Relaxed surfaces of TiO2 (Pbca)

Miller indices refer to the conventional cell with roughly a = 9.4 Å, b = 5.0 Å, c = 4.8 Å. A slab's termination, or an adsorbate's site, needn't be the most stable one. Unless it was free, the lattice is the bulk crystal's, which may come from another functional.

A (111) slab (64 O and 32 Ti atoms), relaxed in r2SCAN:
96
Lattice="6.892 0 0 3.3413 9.9569 0 0 0 27.9719" pbc="T T F"
O 5.038 3.636 7.285
O 7.519 5.688 7.256
O 4.157 6.075 7.843
O 2.313 3.59 7.951
Ti 5.93 5.079 7.996
Ti 2.329 5.373 7.955
O 2.692 1.305 8.297
O 6.008 1.456 8.337
O 5.55 8.631 8.328
Ti 4.237 2.501 8.525
O 2.927 8.402 8.822
Ti 1.01 2.361 8.885
O 6.752 3.854 9.202
Ti 4.532 7.513 9.187
Ti 9.254 9.94 9.555
O 2.156 5.743 9.697
O 6.007 6.131 9.69
Ti 6.069 9.869 9.678
O 0.841 0.676 9.84
O 4.195 3.753 9.9
O 7.564 8.649 9.943
O 4.304 1.107 10.052
O 1.713 2.776 10.557
Ti 7.743 6.918 10.62
O 5.003 8.393 10.824
Ti 5.848 4.322 11.014
Ti 2.72 4.268 11.328
O 6.03 2.5 11.379
O 6.11 0.075 11.534
O 7.716 5.005 11.55
O 4.325 5.356 11.646
O 2.596 0.512 11.66
O 9.125 7.413 11.659
Ti 0.733 1.372 11.846
Ti 4.435 1.276 12.055
O 6.655 7.053 12.286
O 3.453 2.846 12.421
Ti 5.73 8.694 12.602
Ti 9.536 8.603 12.995
O 7.611 9.458 13.022
O 5.975 4.457 13.086
O 2.55 4.94 13.224
O 4.21 9.89 13.235
O 0.921 2.558 13.256
O 4.197 7.472 13.312
Ti 7.592 5.714 13.435
Ti 4.433 5.614 13.612
O 5.293 1.563 13.776
O 8.491 7.203 14.196
Ti 2.459 3.151 14.36
Ti 6.192 3.051 14.537
O 2.695 1.293 14.66
O 4.342 3.826 14.748
O 5.971 6.207 14.716
O 6.024 8.832 14.737
O 7.809 4.308 14.886
Ti 4.248 0.162 14.977
O 9.514 9.264 14.95
Ti 1.162 0.071 15.37
O 3.439 5.92 15.551
O 7.129 1.712 15.686
Ti 9.349 7.489 15.917
Ti 6.158 7.393 16.126
O 4.659 1.353 16.312
O 2.567 3.41 16.326
O 4.296 8.253 16.312
O 6.068 3.761 16.422
O 7.674 8.69 16.438
Ti 4.172 4.497 16.644
O 7.754 6.266 16.593
Ti 7.936 4.443 16.958
O 1.889 0.373 17.148
Ti 6.041 1.848 17.352
O 5.179 5.989 17.415
O 2.588 7.658 17.92
O 6.22 0.116 18.029
O 2.697 5.012 18.072
O 6.051 8.089 18.132
O 0.885 2.635 18.282
O 4.736 3.023 18.275
Ti 4.165 8.853 18.294
Ti 7.871 8.782 18.417
Ti 2.36 1.252 18.785
O 7.032 4.911 18.77
O 3.965 0.364 19.15
Ti 5.882 6.405 19.087
Ti 2.655 6.264 19.447
O 1.342 0.134 19.644
O 7.775 7.31 19.635
O 4.2 7.461 19.675
Ti 4.563 3.393 20.017
Ti 7.854 3.686 19.976
O 4.579 5.176 20.021
O 2.735 2.691 20.129
O 6.265 3.077 20.715
O 1.854 5.129 20.687

A (211) slab (64 O and 32 Ti atoms), relaxed in r2SCAN:
96
Lattice="6.892 0 0 -0.2094 11.6074 0 0 0 25.4524" pbc="T T F"
O 3.836 8.28 7.427
O 2.002 10.671 7.51
O 1.344 6.959 7.586
O 5.87 10.313 7.649
O 3.199 1.524 7.682
O 5.941 4.268 7.771
O 2.712 4.534 7.785
O 5.674 6.652 8.212
O 0.426 1.411 8.289
Ti 0.391 5.664 8.409
Ti 5.327 8.705 8.422
Ti 0.476 11.046 8.472
Ti 3.358 11.493 8.518
Ti 2.468 2.893 8.592
Ti 4.325 5.253 8.62
Ti 2.403 8.118 8.566
Ti 6.121 2.69 8.864
O 0.696 9.12 9.09
O 4.214 3.37 9.221
O 0.79 3.746 9.379
O 3.204 6.635 9.426
O 4.001 9.7 9.388
O 5.01 0.907 9.48
O 2.08 11.582 9.794
O 0.632 6.282 10.135
O 5.055 5.176 10.423
O 5.676 8.21 10.39
O 6.53 10.892 10.401
O 2.546 2.37 10.591
O 2.346 8.499 10.708
O 6.02 2.703 10.825
Ti 0.496 9.27 11.049
O 2.497 4.687 11.127
Ti 5.765 0.7 11.203
Ti 4.07 3.535 11.269
Ti 2.263 6.561 11.297
Ti 4.177 9.133 11.31
Ti 0.935 3.369 11.458
Ti 5.989 6.396 11.526
Ti 2.672 0.641 11.591
O 3.967 11.031 11.57
O 0.762 1.358 11.856
O 4.157 7.104 11.921
O 4.219 1.762 12.168
O -0.068 4.771 12.229
O 0.72 7.503 12.172
O 1.432 10.479 12.234
O 5.744 9.381 12.488
O 4.28 4.27 12.964
O 1.7 3.173 13.219
O 3.2 8.881 13.224
O 6.014 0.282 13.285
O 2.412 6.149 13.28
O 5.867 6.547 13.531
O 2.58 0.687 13.597
Ti 0.669 1.404 13.861
O 6.057 2.621 13.882
Ti 4.035 7.256 13.926
Ti 2.197 10.283 13.995
Ti 5.847 4.519 14.143
Ti 4.468 1.344 14.25
Ti 0.869 7.09 14.155
Ti 5.954 10.116 14.183
O 0.635 8.965 14.326
Ti 2.635 4.382 14.403
O 4.004 10.948 14.627
O 0.786 5.153 14.745
O 0.586 11.281 14.862
O 4.969 8.476 15.03
O 3.494 2.759 15.051
O 4.347 5.442 15.063
O 2.5 7.37 15.317
O 1.052 2.07 15.659
O 5.223 1.137 15.973
O -0.072 7.016 16.026
O 6.023 3.951 16.064
O 2.342 9.906 16.074
O 5.81 10.282 16.232
O 2.436 4.531 16.362
Ti 3.903 10.962 16.588
Ti 5.699 8.398 16.832
Ti 6.666 2.158 16.934
Ti 0.729 5.533 16.886
Ti 0.664 10.759 16.861
Ti 2.656 2.606 16.98
Ti 4.696 4.947 17.03
Ti 2.741 7.988 17.043
O 2.915 0.633 17.164
O 4.35 6.999 17.24
O 0.42 9.118 17.668
O 4.083 9.384 17.682
O 0.142 0.521 17.77
O 4.154 3.339 17.803
O 1.13 2.98 17.942
O 1.788 6.692 17.867
O 6.188 5.372 18.026

A (210) slab (64 O and 32 Ti atoms), relaxed in r2SCAN:
96
Lattice="4.7988 0 0 0 13.6074 0 0 0 27.975" pbc="T T F"
O 3.616 3.215 7.122
O 3.582 10.018 7.122
O 3.111 6.767 7.453
O 4.087 13.571 7.453
Ti 3.228 4.958 7.844
Ti 3.97 11.762 7.844
Ti 3.485 1.666 8.044
Ti 3.713 8.47 8.044
O 1.824 0.814 8.121
O 0.576 7.618 8.121
O 1.518 4.522 8.174
O 0.882 11.326 8.174
O 4.774 2.181 9.465
O 4.061 4.887 9.48
O 2.424 8.984 9.465
O 3.137 11.691 9.48
O 2.429 2.559 9.723
O 4.769 9.362 9.723
Ti 1.313 0.786 9.83
Ti 1.086 7.59 9.83
Ti 1.155 4.048 9.912
Ti 1.244 10.851 9.912
O 1.76 5.892 10.337
O 0.639 12.696 10.337
O 3.084 0.439 10.675
O 4.114 7.243 10.675
Ti 3.621 2.314 11.266
Ti 3.577 9.118 11.266
Ti 3.55 5.564 11.369
Ti 3.648 12.368 11.369
O 2.353 3.929 11.614
O 4.752 3.974 11.583
O 0.047 10.733 11.614
O 2.446 10.778 11.583
O 0.648 1.426 11.668
O 1.751 8.23 11.668
O 0.023 5.984 12.898
O 2.376 12.788 12.898
O 3.052 1.758 12.952
O 2.427 6.104 13.009
O 4.146 8.561 12.952
O 4.771 12.908 13.009
Ti 1.201 4.399 13.19
Ti 1.198 11.202 13.19
Ti 1.202 0.88 13.334
Ti 1.198 7.683 13.334
O 0.647 2.736 13.837
O 1.752 9.539 13.837
O 3.047 4.068 14.138
O 4.151 10.872 14.138
Ti 3.601 5.924 14.642
Ti 3.597 12.728 14.642
Ti 3.601 2.405 14.785
Ti 3.598 9.209 14.785
O 0.028 0.699 14.966
O 0.652 5.046 15.023
O 2.371 7.503 14.966
O 1.747 11.85 15.023
O 2.423 0.819 15.077
O 4.776 7.623 15.077
O 3.048 5.377 16.307
O 4.151 12.181 16.307
O 2.353 2.83 16.392
O 4.752 2.875 16.361
O 0.046 9.633 16.392
O 2.446 9.678 16.361
Ti 1.151 1.24 16.607
Ti 1.249 8.043 16.607
Ti 1.222 4.489 16.709
Ti 1.177 11.293 16.709
O 0.684 6.365 17.3
O 1.715 13.168 17.3
O 4.16 0.912 17.638
O 3.039 7.715 17.638
Ti 3.554 2.756 18.063
Ti 3.712 6.018 18.145
Ti 3.644 9.56 18.063
Ti 3.486 12.822 18.145
O 0.029 4.245 18.252
O 2.37 11.049 18.252
O 1.661 1.916 18.495
O 2.375 4.623 18.51
O 0.738 8.72 18.495
O 0.024 11.427 18.51
O 3.917 2.282 19.801
O 3.281 9.085 19.801
Ti 1.086 5.137 19.931
O 4.223 5.989 19.854
Ti 1.313 11.941 19.931
O 2.975 12.793 19.854
Ti 0.828 1.845 20.131
Ti 1.571 8.649 20.131
O 0.712 0.036 20.522
O 1.688 6.84 20.522
O 1.217 3.589 20.853
O 1.182 10.393 20.853

A (001) slab (48 O and 24 Ti atoms), relaxed in r2SCAN:
72
Lattice="4.9468 0 0 0 9.3422 0 0 0 29.0588" pbc="T T F"
O 1.783 0.011 7.373
O 4.256 4.66 7.373
O 1.747 6.534 7.772
O 4.22 7.479 7.772
Ti 3.315 5.983 8.35
Ti 0.841 8.03 8.35
Ti 2.488 1.078 8.646
Ti 0.014 3.593 8.646
O 4.229 1.921 8.872
O 1.755 2.75 8.872
O 1.13 0.231 9.731
O 3.603 4.44 9.731
O 0.992 4.832 9.764
O 3.465 9.181 9.764
O 3.295 6.71 10.274
O 0.822 7.303 10.274
Ti 4.679 1.04 10.885
Ti 2.206 3.631 10.885
Ti 4.746 5.712 10.952
Ti 2.273 8.301 10.952
O 3.016 1.996 11.397
O 0.543 2.675 11.397
O 1.189 0.219 12.134
O 3.663 4.452 12.134
O 1.325 4.881 12.136
O 3.798 9.132 12.136
O 4.348 6.663 12.801
O 1.874 7.35 12.801
Ti 2.654 1.082 13.312
Ti 0.18 3.589 13.312
Ti 2.691 5.739 13.345
Ti 0.217 8.274 13.345
O 4.323 1.973 13.84
O 1.849 2.698 13.84
O 1.303 0.233 14.541
O 3.776 4.438 14.541
O 1.171 4.904 14.518
O 3.644 9.109 14.518
O 3.097 6.644 15.219
O 0.624 7.369 15.219
Ti 4.73 1.068 15.714
Ti 2.256 3.603 15.714
Ti 4.766 5.754 15.747
Ti 2.293 8.26 15.747
O 3.073 1.992 16.257
O 0.599 2.679 16.257
O 1.148 0.21 16.923
O 3.622 4.461 16.923
O 1.284 4.89 16.925
O 3.758 9.123 16.925
O 4.404 6.667 17.662
O 1.93 7.346 17.662
Ti 2.674 1.041 18.107
Ti 0.201 3.63 18.107
Ti 2.741 5.711 18.174
Ti 0.268 8.302 18.174
O 4.125 2.039 18.785
O 1.652 2.632 18.785
O 1.482 0.161 19.295
O 3.955 4.51 19.295
O 1.343 4.902 19.328
O 3.817 9.111 19.328
O 3.191 6.592 20.187
O 0.718 7.421 20.187
Ti 4.933 5.749 20.412
Ti 2.459 8.264 20.412
Ti 4.106 1.312 20.709
Ti 1.632 3.359 20.709
O 0.726 1.863 21.287
O 3.2 2.808 21.287
O 0.69 4.682 21.686
O 3.164 9.331 21.686
